Relaxed structures from a DFT study of these cases:
- bis(tert-butylimido)bis(dimethylamido)molybdenum adsorbed on a full inhibitor layer of (dimethylamino)trimethylsilane (bound by SiMe3(NMe2) + H* → SiC3H9* + C2H7N; 2.7 per nm²) on amorphous Al2O3 with 7.2 OH per nm²
- the reaction O-[C3H9Si]* + Mo(NtBu)2(NMe2)2 → O-Mo(NtBu)2(NMe2)* + [C3H9Si]NMe2 (Mo(NtBu)2(NMe2)2 = bis(tert-butylimido)bis(dimethylamido)molybdenum) at a full inhibitor layer of (dimethylamino)trimethylsilane (bound by SiMe3(NMe2) + H* → SiC3H9* + C2H7N; 2.7 per nm²) on amorphous Al2O3 with 7.2 OH per nm²
- the reaction O-H* + Mo(NtBu)2(NMe2)2 → O-Mo(NtBu)2(NMe2)* + HNMe2 (Mo(NtBu)2(NMe2)2 = bis(tert-butylimido)bis(dimethylamido)molybdenum) at a full inhibitor layer of (dimethylamino)trimethylsilane (bound by SiMe3(NMe2) + H* → SiC3H9* + C2H7N; 2.7 per nm²) on amorphous Al2O3 with 7.2 OH per nm²
- bis(tert-butylimido)bis(dimethylamido)molybdenum adsorbed on a full inhibitor layer of (dimethylamino)trimethylsilane (bound by SiMe3(NMe2) + H* → SiC3H9* + C2H7N; 2.7 per nm²), less one molecule per cell, on amorphous Al2O3 with 7.2 OH per nm²
- the reaction O-H* + Mo(NtBu)2(NMe2)2 → O-Mo(NtBu)2(NMe2)* + HNMe2 (Mo(NtBu)2(NMe2)2 = bis(tert-butylimido)bis(dimethylamido)molybdenum) at a full inhibitor layer of (dimethylamino)trimethylsilane (bound by SiMe3(NMe2) + H* → SiC3H9* + C2H7N; 2.7 per nm²), less one molecule per cell, on amorphous Al2O3 with 7.2 OH per nm²
- the reaction O-[C3H9Si]* + Mo(NtBu)2(NMe2)2 → O-Mo(NtBu)2(NMe2)* + [C3H9Si]NMe2 (Mo(NtBu)2(NMe2)2 = bis(tert-butylimido)bis(dimethylamido)molybdenum) at a full inhibitor layer of (dimethylamino)trimethylsilane (bound by SiMe3(NMe2) + H* → SiC3H9* + C2H7N; 2.7 per nm²), less one molecule per cell, on amorphous Al2O3 with 7.2 OH per nm²

They can include metastable forms and reference structures, such as a clean host or a free molecule. Learned potentials proposed many of the starting structures, and made any amorphous part.

A slab (Al36C6H30O61Si2), relaxed in r2SCAN+rVV10 with the first 52 atoms held:
135
Lattice="10.3634 0 0 -0.0736 10.699 0 0 0 27.5" pbc="T T F"
H 0.559 4.656 6
H 9.607 0.713 6.199
H 5.632 10.403 6.731
O 0.467 5.129 6.829
O 9.748 10.666 6.761
H 9.216 6.821 7.071
O 5.081 10.394 7.52
H 5.85 3.325 7.611
H 1.074 0.032 7.696
O 8.667 6.339 7.703
O 9.895 2.857 7.856
O 7.309 9.059 7.923
O 7.394 1.112 8.008
O 5.21 2.731 8.013
O 2.407 3.369 8.13
Al 9.449 4.684 8.081
Al 1.776 5.05 8.104
O 2.843 6.349 8.106
Al 8.641 10.293 8.097
O 1.708 0.529 8.281
Al 1.059 2.227 8.485
Al 5.694 1.061 8.626
O 7.882 4.029 8.639
O 9.609 8.793 8.656
Al 8.473 2.212 8.85
Al 5.698 9.097 8.78
Al 8.071 7.672 8.858
O 3.776 9.044 9.201
Al 3.864 3.176 9.336
O 0.419 4.942 9.326
O 9.387 0.712 9.424
Al 3.141 7.388 9.432
O 4.031 1.361 9.509
O 6.329 7.542 9.528
Al 2.936 10.63 9.5
O 5.972 10.427 9.972
Al 6.879 4.149 10.114
O 0.801 2.328 10.245
O 5.134 4.168 10.174
Al 10.305 8.272 10.16
O 1.593 7.613 10.329
O 9.011 7.104 10.36
O 7.605 2.534 10.503
O 2.728 4.054 10.619
Al 0.226 0.58 10.739
O 4.096 6.629 10.674
Al 0.954 4.024 10.781
O 1.936 10.629 10.955
O 7.274 5.504 11.122
Al 5.875 6.843 11.183
O 9.971 9.604 11.252
Al 4.009 4.947 11.604
Al 5.883 10.123 11.642
Al 8.893 5.924 11.704
O 10.066 4.545 11.959
Al 8.008 1.819 12.09
Al 1.991 7.281 12.079
O 9.729 1.315 12.206
O 6.369 8.45 12.191
O 4.378 10.539 12.495
O 6.872 0.562 12.575
O 2.476 5.656 12.559
O 5.236 5.974 12.621
O 0.277 7.438 12.672
Al 2.543 10.397 12.693
O 4.502 3.596 12.795
Al 10.09 9.141 12.904
O 2.747 8.529 13.073
O 7.617 3.124 13.178
O 2.29 1.445 13.287
O 8.621 5.925 13.512
O 0.885 10.236 13.531
Al 0.363 1.217 13.725
Al 3.504 2.549 13.776
Al 6.017 3.338 13.804
Al 9.69 4.331 13.835
Al 7.062 8.509 13.872
Al 5.328 0.233 14.038
O 8.813 8.619 13.966
Al 2.256 5.402 14.29
Al 5.141 6.149 14.325
O 0.213 2.874 14.397
Al 9.956 7.042 14.448
O 5.051 1.914 14.493
O 0.553 5.516 14.534
H 1.615 3.341 14.802
O 2.576 3.719 14.762
O 6.497 7.146 14.812
O 6.581 9.985 14.769
O 9.405 0.816 14.946
O 6.035 4.719 14.931
O 3.497 6.551 14.877
Al 2.849 8.347 14.945
O 3.815 10.042 14.897
Al 7.653 5.624 15.102
O 0.988 8.044 15.185
O 8.644 4.15 15.362
Al 7.998 10.648 15.674
Al 9.22 2.497 15.795
O 8.867 6.754 15.935
H 3.762 10.228 15.85
H 2.246 1.446 16.139
H 0.818 8.363 16.081
O 7.579 1.607 16.259
H 8.556 7.596 16.319
O 3.071 8.572 16.692
H 6.957 1.882 16.932
H 1.189 4.941 16.887
O 8.301 9.441 16.877
C 2.407 1.547 17.217
O 10.06 2.463 17.296
H 2.958 7.822 17.275
H 3.435 1.887 17.368
H 2.316 0.543 17.642
H 2.726 4.65 17.733
H 5.28 9.466 17.71
C 1.642 4.516 17.786
Si 1.138 2.712 17.988
H 5.95 0.356 18.22
H 6.889 6.961 18.212
Si 7.672 9.305 18.396
C 5.926 9.982 18.428
H 1.271 5.101 18.632
H 8.569 7.002 18.759
C 7.599 7.495 18.851
H 8.938 0.591 19.24
H 5.481 9.84 19.417
H 9.766 9.822 19.598
C 8.762 10.252 19.571
C 1.069 2.346 19.818
H 7.26 7.374 19.883
H 0.869 1.292 20.016
H 2.018 2.603 20.298
H 0.285 2.933 20.304
H 8.372 10.256 20.592

A slab (Al36C18H60MoN4O61Si2), relaxed in r2SCAN+rVV10 with the first 52 atoms held:
182
Lattice="10.3634 0 0 -0.0736 10.699 0 0 0 32.5" pbc="T T F"
H 0.559 4.656 6
H 9.607 0.713 6.199
H 5.632 10.403 6.731
O 0.467 5.129 6.829
O 9.748 10.666 6.761
H 9.216 6.821 7.071
O 5.081 10.394 7.52
H 5.85 3.325 7.611
H 1.074 0.032 7.696
O 8.667 6.339 7.703
O 9.895 2.857 7.856
O 7.309 9.059 7.923
O 7.394 1.112 8.008
O 5.21 2.731 8.013
O 2.407 3.369 8.13
Al 9.449 4.684 8.081
Al 1.776 5.05 8.104
O 2.843 6.349 8.106
Al 8.641 10.293 8.097
O 1.708 0.529 8.281
Al 1.059 2.227 8.485
Al 5.694 1.061 8.626
O 7.882 4.029 8.639
O 9.609 8.793 8.656
Al 8.473 2.212 8.85
Al 5.698 9.097 8.78
Al 8.071 7.672 8.858
O 3.776 9.044 9.201
Al 3.864 3.176 9.336
O 0.419 4.942 9.326
O 9.387 0.712 9.424
Al 3.141 7.388 9.432
O 4.031 1.361 9.509
O 6.329 7.542 9.528
Al 2.936 10.63 9.5
O 5.972 10.427 9.972
Al 6.879 4.149 10.114
O 0.801 2.328 10.245
O 5.134 4.168 10.174
Al 10.305 8.272 10.16
O 1.593 7.613 10.329
O 9.011 7.104 10.36
O 7.605 2.534 10.503
O 2.728 4.054 10.619
Al 0.226 0.58 10.739
O 4.096 6.629 10.674
Al 0.954 4.024 10.781
O 1.936 10.629 10.955
O 7.274 5.504 11.122
Al 5.875 6.843 11.183
O 9.971 9.604 11.252
Al 4.009 4.947 11.604
Al 5.875 10.118 11.639
Al 8.896 5.918 11.709
O 10.061 4.528 11.96
Al 8.006 1.815 12.089
Al 1.99 7.275 12.075
O 9.726 1.307 12.226
O 6.37 8.459 12.205
O 4.372 10.538 12.494
O 6.86 0.565 12.567
O 2.481 5.655 12.559
O 5.234 5.975 12.615
O 0.275 7.422 12.659
Al 2.536 10.392 12.689
O 4.515 3.592 12.774
Al 10.09 9.126 12.901
O 2.739 8.528 13.069
O 7.625 3.12 13.182
O 2.289 1.423 13.294
O 8.618 5.904 13.516
O 0.878 10.22 13.544
Al 3.508 2.54 13.735
Al 0.342 1.194 13.76
Al 6.02 3.344 13.798
Al 9.676 4.294 13.844
Al 7.075 8.545 13.892
Al 5.349 0.239 14.025
O 8.825 8.591 13.964
Al 2.252 5.392 14.288
Al 5.151 6.166 14.312
O 0.227 2.852 14.439
Al 9.951 7.017 14.435
O 5.054 1.915 14.467
O 0.546 5.492 14.517
H 1.591 3.314 14.746
O 2.567 3.698 14.715
O 6.504 7.164 14.801
O 6.615 10.039 14.789
O 6.04 4.733 14.913
O 3.502 6.552 14.874
Al 2.842 8.341 14.933
O 3.864 10.001 14.901
O 9.415 0.806 15.025
Al 7.657 5.614 15.106
O 0.99 8.011 15.175
O 8.643 4.129 15.372
Al 7.98 10.697 15.802
Al 9.251 2.501 15.906
O 8.876 6.741 15.943
H 3.866 10.143 15.862
H 0.833 8.293 16.084
H 8.552 7.589 16.306
H 4.048 2.766 16.499
O 7.684 1.602 16.554
H 1.234 4.438 16.746
O 3.02 8.587 16.694
H 1.756 1.678 16.86
O 8.122 9.371 16.927
H 4.89 4.172 17.112
H 2.449 5.7 17.073
H 5.717 7.195 17.23
H 2.894 7.852 17.294
O 10.096 2.602 17.423
C 4.339 3.278 17.41
H 7.697 1.8 17.544
C 1.803 4.939 17.525
H 6.871 3.816 17.647
H 3.094 0.833 17.697
H 4.77 9.71 17.659
H 5.86 0.469 17.783
C 2.079 1.23 17.797
H 5.035 2.626 17.937
H 1.406 0.399 18.027
H 7.202 6.544 17.969
H 8.409 4.535 18.113
C 6.415 7.295 18.064
H 1.074 5.431 18.163
Si 7.091 9.038 18.172
C 5.601 10.175 18.198
Si 2.887 3.757 18.456
C 7.557 3.966 18.488
N 2.029 2.227 18.895
H 5.869 7.071 18.987
N 7.988 2.689 19.065
H 7.037 4.575 19.235
H 5.267 10.313 19.231
Mo 10.037 2.65 19.365
H 0.02 6.756 19.375
H 6.022 2.234 19.655
C 8.059 9.196 19.743
H 3.757 1.384 19.818
H 3.89 5.557 19.78
H 8.863 8.458 19.757
H 8.528 10.181 19.811
C 2.709 1.605 20.048
C 3.546 4.546 20.018
C 7.038 2.24 20.065
N 10.219 4.178 20.219
H 1.534 6.358 20.206
H 2.207 0.668 20.289
H 8.201 6.012 20.262
C 0.472 6.552 20.348
H 7.277 1.228 20.38
H 4.401 3.996 20.416
N 10.078 1.327 20.556
H 7.441 9.036 20.631
H 2.795 4.628 20.803
H 2.661 2.26 20.911
H 7.02 2.886 20.958
C 10.133 5.372 21.031
H 0.37 7.445 20.967
C 8.65 5.733 21.213
H 1.048 9.865 21.335
H 9.717 9.412 21.544
H 8.102 4.887 21.629
C 10.195 0.82 21.918
H 8.564 6.582 21.897
C 0.153 10.035 21.935
H 8.061 0.414 22.101
H 1.416 4.835 22.361
C 0.377 5.159 22.422
H 0.842 2.656 22.492
C 8.837 0.976 22.618
H 1.882 1.225 22.555
C 0.876 1.599 22.738
H 8.546 2.027 22.654
H 10.174 4.41 22.976
H 0.347 6.096 22.983
H 0.367 9.723 22.962
H 8.91 0.595 23.64
H 0.671 1.478 23.804
